Relaxed structures from a DFT study of Mn on Ga's site at the Ga core of the 90° Shockley partial in GaAs (F-43m)

They can include metastable forms and reference structures, such as a clean host or a free molecule. Learned potentials proposed many of the starting structures, and made any amorphous part.

The defect in the dipole's cell (As288Ga287Mn, net moment 4 μB), relaxed in r2SCAN:
576
Lattice="19.6274 -19.6999 0.0151 21.968 19.6999 -0.0305 0 0 16.0337" pbc="T T T"
As 10.981 -10.256 0.018
As 17.971 -10.244 0.008
Ga 20.293 -9.434 0.007
As 20.319 -6.974 0.016
As 27.199 -6.994 0.009
Ga 22.638 -6.158 0.011
Ga 29.5 -6.198 0.028
Ga 8.597 -6.125 0.006
Ga 15.684 -6.119 0.004
As 8.515 -3.671 0.002
As 22.753 -3.696 0.015
As 29.555 -3.74 0.021
Ga 18.16 -2.859 0.01
Ga 25.073 -2.867 0.004
As 18.509 -0.414 0.023
Ga 20.837 0.423 0.002
As 35.456 2.832 -0.002
As 21.145 2.871 0.016
As 14.384 3.036 0.019
Ga 23.474 3.705 0.007
Ga 16.659 3.774 0.036
As 30.605 6.101 0.031
As 16.728 6.208 0.028
As 23.585 6.161 0.007
Ga 12.151 7.018 0.008
Ga 19.018 7.005 0.015
Ga 25.914 6.973 0.006
Ga 32.943 6.957 -0.003
As 12.138 9.442 0.008
As 25.948 9.433 -0.001
As 19.031 9.451 0.012
Ga 14.436 10.225 0.042
Ga 21.327 10.273 0
Ga 28.273 10.255 0.006
As 21.284 12.729 -0.009
As 28.247 12.719 -0.012
Ga 16.689 13.477 -0.004
Ga 23.587 13.549 -0.016
Ga 18.851 16.807 -0.026
Ga 30.588 3.616 0.087
As 14.404 12.662 0.079
Ga 31.866 -3.011 0.219
Ga 13.905 0.656 0.36
As 32.425 -0.621 0.722
Ga 11.669 0.597 1.405
As 34.722 -0.608 1.736
As 12.248 -3.584 1.873
Ga 24.313 0.422 1.948
Ga 39.299 0.439 1.941
As 10.996 2.933 1.93
Ga 6.524 3.747 1.929
As 21.996 19.282 1.929
As 17.002 -16.809 1.997
Ga 19.311 -15.983 1.994
As 19.184 -13.529 2.002
As 26.066 -13.513 1.975
Ga 14.478 -12.733 2.008
Ga 21.494 -12.719 1.995
As 21.445 -10.263 2.006
As 28.311 -10.254 1.997
As 14.464 -10.249 2.002
Ga 30.615 -9.492 2.019
Ga 9.818 -9.393 2.025
Ga 16.801 -9.421 2.014
Ga 23.75 -9.447 2.002
As 30.602 -7.067 2.021
As 16.828 -6.951 2.023
As 23.766 -6.991 2.013
As 9.829 -6.904 2.008
Ga 26.069 -6.178 2.01
Ga 12.18 -6.057 1.951
Ga 19.168 -6.146 2.021
As 5.032 -3.671 2.011
As 19.284 -3.684 2.029
As 26.156 -3.72 2.01
Ga 35.102 -3.026 2.008
Ga 21.626 -2.861 2.015
Ga 28.459 -2.932 2.022
Ga 7.356 -2.795 2.032
Ga 14.682 -2.804 2.004
As 28.779 -0.475 1.958
As 21.955 -0.412 2.005
Ga 4.694 0.417 2
As 4.269 2.865 1.971
As 17.73 2.877 2.033
As 24.636 2.869 2.001
Ga 34.164 3.577 2.004
Ga 20.029 3.703 2.026
Ga 27.008 3.667 2.005
Ga 13.233 3.833 1.998
As 27.09 6.136 2.004
As 34.108 6.075 1.991
As 20.137 6.158 2.018
As 13.282 6.253 2.024
Ga 29.438 6.94 2.04
Ga 8.719 7.015 1.95
Ga 15.584 6.999 2.029
Ga 22.442 6.989 2.013
As 15.586 9.434 2.039
As 22.476 9.448 2.006
As 29.464 9.427 2.011
Ga 17.875 10.25 2.017
Ga 24.789 10.272 2.001
As 17.833 12.698 2.011
As 24.763 12.733 1.991
Ga 20.118 13.532 1.995
Ga 27.082 13.568 1.993
As 20.008 15.986 1.977
Ga 22.289 16.823 1.966
Ga 32.887 -6.291 2.125
As 15.226 -0.396 2.125
As 7.083 -0.335 2.086
Ga 17.508 0.419 2.069
As 31.713 2.771 2.139
As 32.85 -3.861 2.244
Ga 31.027 0.398 2.455
As 11.798 -0.384 3.684
Ga 11.193 -2.766 3.926
As 3.456 -0.423 3.946
As 38.089 -0.422 3.886
Ga 27.632 0.404 3.914
Ga 35.704 0.422 3.868
Ga 9.868 3.817 3.932
As 20.457 -16.822 3.998
Ga 22.753 -15.998 3.994
As 15.685 -13.531 4.008
As 22.632 -13.548 4.002
Ga 18.011 -12.709 4.007
Ga 24.924 -12.73 3.997
As 10.985 -10.266 4.021
As 24.871 -10.283 4.009
As 17.971 -10.248 4.016
Ga 27.162 -9.478 4.006
Ga 13.307 -9.387 4.007
Ga 20.294 -9.438 4.013
As 20.317 -6.978 4.022
As 27.154 -7.045 4.016
As 13.322 -6.902 3.992
Ga 29.461 -6.327 4.023
Ga 22.635 -6.162 4.018
Ga 15.676 -6.104 4.036
Ga 8.673 -6.009 4.015
As 29.452 -3.913 4.011
As 36.234 -3.76 4.03
As 22.743 -3.703 4.02
As 8.699 -3.502 4.008
Ga 3.784 -2.879 3.995
Ga 25.059 -2.881 4.012
Ga 18.15 -2.845 4.042
As 25.329 -0.426 3.993
Ga 1.14 0.422 3.953
As 28.149 2.825 4.032
As 14.299 2.875 3.986
As 21.157 2.87 4.026
As 35.43 2.864 3.99
As 7.588 3.002 3.965
Ga 16.59 3.689 4.028
Ga 23.487 3.7 4.011
Ga 37.77 3.709 3.966
As 16.687 6.145 4.029
As 9.855 6.245 3.952
As 23.599 6.162 4.01
Ga 32.945 6.943 4.004
Ga 12.145 7.026 4.021
Ga 18.985 6.965 4.019
Ga 25.928 6.984 4.006
As 19.012 9.417 4.015
As 12.131 9.453 4.023
As 25.97 9.454 4.001
Ga 14.44 10.203 4.05
Ga 21.309 10.252 4.009
Ga 28.301 10.296 4.006
As 21.27 12.708 3.999
As 28.306 12.779 3.99
Ga 16.686 13.489 4.022
Ga 23.571 13.532 3.989
As 23.454 15.987 3.972
Ga 18.849 16.824 3.971
As 15.77 -3.637 4.057
As 18.514 -0.402 4.119
Ga 14.077 0.401 4.114
Ga 20.862 0.419 4.052
Ga 30.572 3.609 4.134
As 30.6 6.094 4.072
As 14.42 12.632 4.086
Ga 31.662 -3.038 4.248
Ga 8.091 0.609 4.188
As 31.147 -0.635 4.776
Ga 10.3 0.605 5.284
As 28.843 -0.621 5.771
As 34.784 -0.474 5.918
Ga 39.252 0.425 5.904
As 10.945 2.92 5.905
As 21.972 19.285 5.92
As 16.974 -16.818 6.005
Ga 19.291 -15.992 6.005
As 19.172 -13.537 6.015
As 26.056 -13.512 6.018
Ga 14.516 -12.693 6.018
Ga 21.484 -12.726 6.013
As 21.435 -10.269 6.021
As 28.311 -10.256 6.011
As 14.484 -10.223 6.014
Ga 23.741 -9.458 6.019
Ga 30.61 -9.475 6.04
Ga 9.818 -9.401 6.023
Ga 16.816 -9.41 6.024
As 23.753 -7.005 6.025
As 30.6 -7.046 6.048
As 9.825 -6.913 6.016
As 16.841 -6.948 6.035
Ga 26.056 -6.21 6.025
Ga 12.169 -6.055 6.015
Ga 19.178 -6.145 6.031
As 26.118 -3.762 6.024
As 4.99 -3.71 5.992
As 19.293 -3.688 6.043
As 12.219 -3.572 6.021
Ga 28.416 -3.025 5.996
Ga 21.634 -2.867 6.032
Ga 35.077 -2.937 6.017
Ga 7.296 -2.823 5.975
As 6.74 -0.412 5.964
Ga 4.467 0.408 5.99
Ga 24.284 0.433 6.021
As 4.245 2.872 5.99
As 17.694 2.864 6.04
As 24.618 2.876 6.023
Ga 6.51 3.748 5.997
Ga 13.233 3.712 5.99
Ga 20.011 3.685 6.026
Ga 26.975 3.693 6.009
Ga 34.246 3.693 6.033
As 20.123 6.145 6.023
As 13.261 6.164 6.007
As 27.078 6.154 6.017
As 34.163 6.154 6.006
Ga 8.715 7.007 5.971
Ga 15.556 6.961 6.033
Ga 22.433 6.972 6.013
Ga 29.422 6.966 6.047
As 15.573 9.404 6.049
As 22.466 9.43 6.01
As 29.457 9.441 6.017
Ga 17.866 10.222 6.019
Ga 24.781 10.251 6.003
As 17.834 12.669 6.013
As 24.745 12.709 5.992
Ga 20.111 13.529 5.999
Ga 27.06 13.537 5.984
As 19.998 15.987 5.98
Ga 22.278 16.824 5.97
Ga 32.895 -6.283 6.099
Ga 14.625 -2.775 6.085
As 21.958 -0.418 6.058
Ga 17.303 0.421 6.118
As 32.864 -3.849 6.176
As 31.917 2.827 6.151
As 14.908 -0.328 6.275
Ga 32.555 0.446 6.455
As 10.161 -0.391 7.554
Ga 10.796 -2.766 7.912
Ga 7.875 0.37 7.947
Ga 27.889 0.415 7.907
Ga 35.937 0.394 7.876
Ga 9.885 3.772 7.922
As 20.449 -16.825 8.013
Ga 22.747 -16.001 8.013
As 15.689 -13.526 8.024
As 22.638 -13.545 8.019
Ga 18.012 -12.706 8.024
Ga 24.93 -12.709 8.025
As 10.983 -10.259 8.031
As 24.888 -10.259 8.027
As 17.972 -10.245 8.03
Ga 13.309 -9.398 8.024
Ga 20.293 -9.435 8.028
Ga 27.189 -9.45 8.022
As 20.319 -6.975 8.037
As 27.2 -6.999 8.03
As 13.334 -6.918 8.015
Ga 22.639 -6.159 8.032
Ga 29.5 -6.199 8.045
Ga 8.587 -6.135 8.016
Ga 15.684 -6.113 8.046
As 36.226 -3.787 8.004
As 8.493 -3.682 7.994
As 22.753 -3.698 8.036
As 29.556 -3.741 8.037
Ga 3.784 -2.886 7.998
Ga 25.073 -2.869 8.024
As 3.415 -0.433 8.014
As 25.494 -0.426 7.956
As 38.236 -0.43 7.95
Ga 1.089 0.413 7.995
Ga 20.805 0.418 8.045
As 35.456 2.83 8.016
As 7.649 2.854 7.965
As 21.136 2.865 8.034
As 28.186 2.853 7.989
As 14.341 2.976 8.033
Ga 16.627 3.736 8.043
Ga 23.468 3.7 8.024
Ga 37.769 3.716 7.996
As 30.606 6.1 8.045
As 9.848 6.205 7.967
As 16.703 6.177 8.038
As 23.58 6.155 8.022
Ga 12.142 6.991 8.001
Ga 18.997 6.983 8.027
Ga 25.91 6.967 8.021
Ga 32.944 6.954 8.011
As 12.133 9.421 8.012
As 19.017 9.432 8.026
As 25.943 9.427 8.013
Ga 28.269 10.247 8.021
Ga 21.313 10.257 8.013
As 21.269 12.713 8.004
As 28.238 12.709 7.997
Ga 16.685 13.471 8.01
Ga 23.57 13.532 7.994
As 23.451 15.987 7.976
Ga 18.848 16.804 7.99
As 15.784 -3.65 8.07
Ga 18.154 -2.857 8.054
As 18.462 -0.41 8.095
Ga 30.59 3.616 8.102
Ga 14.429 10.214 8.051
As 14.401 12.653 8.091
Ga 31.867 -3.011 8.235
Ga 13.81 0.601 8.371
As 32.431 -0.622 8.738
Ga 11.505 0.603 9.315
As 34.726 -0.61 9.753
As 12.161 -3.501 9.929
As 11.01 2.964 9.906
As 16.996 -16.813 10.02
Ga 19.304 -15.985 10.02
As 26.077 -13.558 10.014
As 19.182 -13.532 10.024
Ga 14.477 -12.738 10.029
Ga 21.491 -12.72 10.023
As 14.466 -10.254 10.028
As 21.445 -10.264 10.028
As 28.315 -10.28 10.021
Ga 30.615 -9.504 10.027
Ga 9.816 -9.403 10.035
Ga 16.801 -9.424 10.036
Ga 23.75 -9.446 10.03
As 30.602 -7.077 10.033
As 23.769 -6.991 10.033
As 9.816 -6.917 10.019
Ga 26.072 -6.181 10.03
Ga 19.17 -6.149 10.043
Ga 12.149 -6.005 9.984
As 4.973 -3.715 10.01
As 26.16 -3.722 10.027
Ga 35.103 -3.03 10.025
Ga 7.285 -2.874 10.012
Ga 21.627 -2.863 10.037
Ga 28.463 -2.933 10.038
As 28.785 -0.476 9.973
As 6.911 -0.427 10.018
As 21.951 -0.414 10.028
Ga 4.574 0.405 10.002
Ga 24.311 0.421 9.965
Ga 39.284 0.434 9.976
As 4.277 2.862 9.997
As 24.633 2.867 10.017
Ga 34.163 3.575 10.021
Ga 6.565 3.687 9.983
Ga 20.013 3.693 10.038
Ga 27.007 3.663 10.021
Ga 13.246 3.858 10.004
As 27.087 6.131 10.02
As 34.107 6.075 10.008
As 20.124 6.15 10.032
As 13.279 6.27 10.027
Ga 8.728 6.981 9.987
Ga 15.584 7.004 10.039
Ga 22.431 6.978 10.025
As 22.463 9.435 10.02
As 29.459 9.418 10.026
Ga 17.874 10.251 10.031
Ga 24.775 10.252 10.014
As 17.831 12.697 10.026
As 24.737 12.71 10.002
Ga 20.115 13.528 10.011
Ga 27.052 13.529 9.999
As 20.003 15.982 9.995
Ga 22.283 16.817 9.985
As 21.974 19.276 9.982
As 16.831 -6.955 10.052
Ga 32.887 -6.296 10.138
As 19.287 -3.688 10.058
Ga 14.613 -2.765 10.06
Ga 17.381 0.423 10.131
As 17.705 2.874 10.052
Ga 29.436 6.934 10.055
As 15.585 9.437 10.051
As 31.713 2.771 10.155
As 32.85 -3.865 10.26
As 15.036 -0.34 10.251
Ga 31.032 0.398 10.471
As 10.594 -0.329 11.511
Ga 10.875 -2.747 11.912
As 38.083 -0.424 11.919
Ga 8.188 0.427 11.929
Ga 27.638 0.403 11.928
Ga 35.698 0.42 11.891
As 20.465 -16.825 12.019
Ga 22.764 -16.006 12.017
As 22.639 -13.554 12.023
As 15.684 -13.537 12.027
Ga 18.009 -12.714 12.026
Ga 24.936 -12.746 12.02
As 10.979 -10.266 12.037
As 17.973 -10.255 12.032
As 24.877 -10.295 12.028
Ga 27.169 -9.488 12.024
Ga 13.298 -9.377 12.02
Ga 20.294 -9.442 12.031
As 27.158 -7.053 12.033
As 20.323 -6.984 12.039
As 13.309 -6.884 12.002
Ga 29.464 -6.333 12.037
Ga 22.638 -6.16 12.035
Ga 8.608 -6.115 12.026
As 29.455 -3.918 12.026
As 36.236 -3.759 12.048
As 8.544 -3.652 12.011
As 22.751 -3.704 12.035
Ga 3.784 -2.893 12.018
Ga 25.065 -2.88 12.027
As 3.469 -0.436 12.003
As 25.338 -0.426 12.003
Ga 1.149 0.42 11.997
As 28.149 2.825 12.048
As 7.717 2.868 11.98
As 21.146 2.868 12.039
As 35.426 2.862 12.009
As 14.328 3.009 12.022
Ga 9.971 3.746 11.983
Ga 16.622 3.749 12.045
Ga 23.479 3.693 12.025
Ga 37.766 3.705 11.987
As 9.879 6.191 11.984
As 16.705 6.192 12.047
As 23.587 6.153 12.025
Ga 32.943 6.943 12.021
Ga 12.149 7.034 12.035
Ga 19.001 6.988 12.036
Ga 25.916 6.967 12.022
As 19.021 9.436 12.032
As 25.949 9.431 12.017
As 12.131 9.459 12.035
Ga 21.316 10.26 12.026
Ga 28.276 10.255 12.022
As 21.272 12.713 12.016
As 28.253 12.723 12.004
Ga 16.688 13.491 12.039
Ga 23.572 13.531 12.008
As 23.454 15.984 11.992
Ga 18.852 16.824 11.992
Ga 15.666 -6.095 12.052
As 15.746 -3.628 12.075
Ga 18.133 -2.845 12.059
As 18.48 -0.401 12.13
Ga 20.841 0.419 12.061
As 30.598 6.094 12.089
Ga 14.442 10.206 12.065
As 14.421 12.635 12.102
Ga 13.812 0.607 12.193
Ga 30.571 3.609 12.15
Ga 31.663 -3.041 12.264
As 31.148 -0.637 12.791
Mn 11.588 0.478 13.606
As 28.845 -0.623 13.787
As 34.777 -0.475 13.938
As 6.991 -0.403 13.945
Ga 39.261 0.426 13.932
As 16.977 -16.818 14.023
Ga 19.294 -15.995 14.021
As 26.088 -13.557 14.016
As 19.173 -13.539 14.031
Ga 14.513 -12.694 14.03
Ga 21.485 -12.728 14.028
As 21.438 -10.272 14.036
As 28.319 -10.27 14.027
As 14.483 -10.225 14.019
Ga 23.742 -9.455 14.028
Ga 9.815 -9.405 14.044
Ga 16.815 -9.415 14.034
As 16.844 -6.955 14.037
As 23.755 -7.003 14.039
As 9.814 -6.92 14.033
Ga 26.058 -6.208 14.037
Ga 19.18 -6.15 14.041
Ga 12.144 -6.009 14.003
As 26.12 -3.761 14.039
As 4.994 -3.707 14.022
As 19.3 -3.694 14.043
As 12.134 -3.508 13.973
Ga 28.418 -3.027 14.011
Ga 7.307 -2.855 14.016
Ga 21.639 -2.867 14.041
Ga 35.076 -2.938 14.035
Ga 4.64 0.406 13.968
Ga 24.291 0.434 14.027
As 4.294 2.86 13.993
As 11.064 2.912 13.981
As 24.617 2.877 14.037
Ga 6.579 3.684 13.991
Ga 20.018 3.693 14.044
Ga 26.974 3.692 14.025
Ga 13.271 3.85 14.037
As 20.128 6.154 14.04
As 27.076 6.152 14.034
As 34.16 6.155 14.024
As 13.295 6.266 14.04
Ga 8.738 6.988 13.989
Ga 22.438 6.976 14.032
As 22.469 9.436 14.029
As 29.453 9.437 14.036
Ga 17.884 10.247 14.038
Ga 24.783 10.253 14.023
As 17.845 12.688 14.032
As 24.748 12.714 14.013
Ga 20.122 13.541 14.019
Ga 27.064 13.535 14.01
As 20.009 15.997 14.001
Ga 22.293 16.828 13.996
As 21.988 19.287 13.958
Ga 30.613 -9.477 14.059
As 30.601 -7.048 14.065
Ga 32.896 -6.284 14.117
Ga 14.566 -2.746 14.073
As 21.969 -0.419 14.051
Ga 17.287 0.449 14.118
As 17.698 2.888 14.056
Ga 34.242 3.693 14.051
Ga 15.594 7.012 14.058
Ga 29.42 6.963 14.066
As 15.592 9.444 14.07
As 32.864 -3.85 14.194
As 31.913 2.827 14.168
As 14.862 -0.29 14.267
Ga 32.55 0.446 14.474
As 10.35 -0.385 15.679
Ga 27.888 0.416 15.923
Ga 35.933 0.396 15.892
As 20.466 -16.824 16.019
Ga 22.765 -16.008 16.012
As 15.688 -13.524 16.037
As 22.647 -13.55 16.024
Ga 18.012 -12.705 16.038
Ga 24.936 -12.71 16.007
As 24.891 -10.259 16.027
Ga 13.309 -9.398 16.022
Ga 27.189 -9.443 16.027
As 13.333 -6.919 15.991
As 36.228 -3.783 16.023
As 15.79 -3.659 16.025
Ga 3.819 -2.867 16.033
Ga 10.825 -2.768 15.974
As 3.547 -0.407 16.01
As 25.493 -0.425 15.969
As 38.231 -0.43 15.966
Ga 1.175 0.42 15.997
Ga 8.055 0.407 15.993
As 7.698 2.873 15.995
As 28.185 2.853 16.006
Ga 37.769 3.718 16.011
Ga 9.947 3.774 15.955
As 9.868 6.209 15.994
As 23.48 16.006 16.002
